Relaxed point defects in Ca6Mg23 (Fm-3m)

Each is one defect in a periodic cell, named by the atoms that it adds and removes. Nearby atoms may have rearranged, and its site needn't be the most stable one. Unless it was free, the lattice is the bulk crystal's, which may come from another functional.

One interstitial H atom (Ca12HMg46), relaxed in r2SCAN with the lattice free:
59
Lattice="-7.3404 0 7.3404 7.3376 0 7.3376 0 14.2066 0" pbc="T T T"
Mg 1.77 5.385 1.769
Mg 1.769 8.824 1.769
Ca -0.009 0.001 2.831
Mg 0 3.537 3.656
Mg 3.665 7.104 3.668
Mg 0 10.672 3.656
Ca -0.001 7.104 4.336
Mg -2.517 4.64 4.822
Mg 2.514 4.636 4.819
Mg -2.517 9.568 4.822
Mg 2.514 9.573 4.819
Mg -1.768 1.691 5.543
Mg -1.768 12.517 5.543
Mg 1.78 1.681 5.553
Mg 5.564 5.385 5.563
Mg 5.565 8.824 5.564
Mg 1.78 12.528 5.553
Ca -4.373 0.001 7.335
Mg -0.011 0.001 7.344
Ca 4.502 0.001 7.342
Ca 7.33 2.773 7.34
Mg -3.676 3.537 7.334
Mg 3.677 3.537 7.333
Ca 0 4.183 7.333
Ca -3.006 7.104 7.336
Ca 2.997 7.104 7.334
Ca 0 10.025 7.333
Mg -3.676 10.671 7.334
Mg 3.677 10.672 7.333
Ca 7.33 11.442 7.34
H 7.141 14.198 7.529
Mg -1.779 1.702 9.112
Mg 1.79 1.691 9.101
Mg 5.564 5.389 9.106
Mg 5.565 8.82 9.106
Mg -1.779 12.507 9.112
Mg 1.79 12.517 9.101
Mg -4.811 2.463 9.862
Mg 4.801 2.476 9.869
Mg -2.518 4.643 9.851
Mg 2.511 4.64 9.85
Mg -2.518 9.566 9.851
Mg 2.511 9.568 9.85
Mg -4.811 11.746 9.862
Mg 4.801 11.733 9.87
Ca -0.003 7.104 10.339
Mg -3.666 0.001 10.999
Mg 3.674 0.001 10.997
Mg -0.001 3.537 11.009
Mg 3.664 7.104 11.006
Mg -0.001 10.671 11.009
Ca -0.002 0.001 11.706
Mg -2.529 2.463 12.144
Mg 2.521 2.455 12.15
Mg -2.529 11.746 12.144
Mg 2.521 11.754 12.149
Mg 1.768 5.382 12.902
Mg 1.768 8.827 12.903
Mg -0.001 7.104 14.672
